Relaxed structures: InSb/InAs0.4375Sb0.5625 on InAs0.4375Sb0.5625(110)

Each layer is strained to the substrate's lattice, and an alloy is one quasirandom cell.

Bulk InSb, strained in its (110) plane (InSb), relaxed in r2SCAN+rVV10:
{"group": "Imm2", "cell": {"a": 4.479, "b": 4.722, "c": 6.334}, "sites": [["In", "2b", 0, 0.5, 0.005], ["Sb", "2a", 0, 0, 0.245]]}

Bulk InAs0.4375Sb0.5625, strained in its (110) plane (7 As, 16 In and 9 Sb atoms), relaxed in r2SCAN+rVV10:
32
Lattice="8.9576 0 0 0 12.668 0 0 0 8.9588" pbc="T T T"
In 4.478 12.48 1.143
As 2.222 4.781 1.183
Sb 6.731 4.775 1.172
In 4.374 6.338 1.23
In 0.101 6.361 1.218
As 2.224 11.055 1.164
As 6.739 11.06 1.183
In 0.009 12.562 1.215
As 0.045 1.517 3.321
Sb 4.45 1.535 3.329
In 2.15 3.14 3.261
As 0.03 7.983 3.318
As 4.447 7.979 3.318
In 6.717 9.406 3.264
In 2.239 9.502 3.347
In 6.823 3.024 3.355
Sb 6.735 4.777 5.54
In 4.476 6.447 5.48
In 0.003 6.473 5.492
As 2.215 11.048 5.545
In 0.106 12.664 5.495
Sb 2.224 4.777 5.556
Sb 6.733 11.059 5.559
In 4.365 12.583 5.588
In 6.72 3.167 7.837
In 2.223 9.68 7.837
Sb 0.037 1.532 7.867
Sb 4.44 1.533 7.878
Sb 0.032 7.961 7.87
Sb 4.444 7.963 7.869
In 2.234 3.28 7.954
In 6.73 9.582 7.955

A superlattice of the two layers (14 As, 64 In and 50 Sb atoms), relaxed in r2SCAN:
128
Lattice="8.9576 0 0 0 12.668 0 0 0 36.8046" pbc="T T T"
In 0.006 0.055 1.222
Sb 2.244 4.738 1.246
Sb 6.713 4.734 1.216
In 0.003 6.38 1.215
In 4.475 6.398 1.188
Sb 2.244 11.074 1.198
Sb 6.714 11.087 1.249
In 4.473 0.066 1.259
Sb 4.482 1.583 3.613
Sb 8.954 1.579 3.584
In 2.239 3.22 3.609
In 6.718 3.235 3.592
Sb 4.483 7.9 3.57
Sb 8.953 7.901 3.58
In 2.239 9.542 3.56
In 6.718 9.554 3.601
In 0.002 0.051 5.943
In 0.001 6.393 5.95
In 4.478 6.393 5.944
Sb 2.238 11.067 5.929
In 4.477 0.046 5.957
Sb 2.239 4.746 5.965
Sb 6.719 4.748 5.954
Sb 6.72 11.073 5.963
Sb 0.003 1.568 8.31
Sb 4.476 1.571 8.312
In 2.239 3.22 8.324
In 6.719 3.214 8.305
Sb 0.002 7.912 8.311
Sb 4.477 7.911 8.31
In 2.239 9.559 8.303
In 6.719 9.554 8.325
In 0.002 0.049 10.674
In 4.477 0.044 10.665
Sb 2.239 4.742 10.686
Sb 6.719 4.746 10.656
In 0.002 6.39 10.67
In 4.478 6.389 10.673
Sb 2.238 11.066 10.677
Sb 6.719 11.07 10.69
Sb 4.48 1.582 13.007
Sb 8.956 1.577 13.032
In 6.719 3.228 13.013
Sb 4.481 7.902 13.043
Sb 8.956 7.901 13.036
In 2.239 9.546 13.045
In 2.239 3.224 13.052
In 6.719 9.554 13.059
In 0.006 0.056 15.391
In 4.472 0.069 15.359
Sb 2.245 4.73 15.429
Sb 6.713 4.736 15.379
In 0.004 6.382 15.397
In 4.476 6.4 15.419
Sb 2.244 11.075 15.403
Sb 6.713 11.079 15.422
Sb 4.46 1.535 17.742
In 6.717 3.177 17.713
Sb 0.016 7.919 17.744
Sb 0.016 1.54 17.777
In 2.238 3.244 17.825
Sb 4.465 7.918 17.789
In 2.234 9.595 17.802
In 6.725 9.565 17.804
As 2.216 4.758 20.005
Sb 6.734 4.76 20.02
As 2.221 11.03 20.03
As 6.741 11.028 19.999
In 4.48 12.447 19.953
In 0.098 6.344 20.07
In 4.374 6.302 20.105
In 0.005 12.536 20.055
Sb 4.448 1.505 22.144
In 2.15 3.119 22.085
In 6.717 9.39 22.096
As 0.05 1.487 22.163
In 6.828 2.989 22.185
As 0.032 7.967 22.164
As 4.446 7.962 22.171
In 2.239 9.487 22.21
In 0.002 6.446 24.329
In 4.477 6.421 24.321
In 0.106 12.641 24.34
Sb 6.734 4.747 24.373
Sb 2.225 4.751 24.383
As 2.217 11.031 24.401
Sb 6.731 11.042 24.391
In 4.363 12.568 24.418
Sb 0.035 1.517 26.705
Sb 4.44 1.514 26.715
In 6.718 3.151 26.68
Sb 0.03 7.936 26.708
Sb 4.448 7.937 26.706
In 2.226 9.651 26.683
In 2.235 3.26 26.785
In 6.729 9.56 26.785
In 4.478 12.47 28.95
Sb 6.73 4.746 28.985
As 2.221 4.76 28.971
In 0.097 6.338 29.018
In 4.376 6.316 29.025
As 2.225 11.042 28.954
As 6.737 11.044 28.966
In 0.007 12.546 29.007
In 2.15 3.116 31.046
In 6.717 9.39 31.045
As 0.047 1.492 31.121
As 0.03 7.968 31.113
As 4.447 7.964 31.105
In 2.239 9.487 31.127
Sb 4.449 1.508 31.157
In 6.827 2.998 31.174
Sb 2.218 4.767 33.324
In 4.478 6.412 33.25
In -0.001 6.457 33.287
As 2.213 11.026 33.328
Sb 6.736 11.038 33.337
In 0.101 12.637 33.295
Sb 6.739 4.762 33.355
In 4.369 12.547 33.421
Sb 0.02 1.543 35.641
Sb 4.457 7.931 35.629
In 2.23 9.621 35.584
Sb 4.458 1.547 35.689
In 2.236 3.232 35.685
In 6.72 3.186 35.675
Sb 0.02 7.929 35.678
In 6.723 9.545 35.709
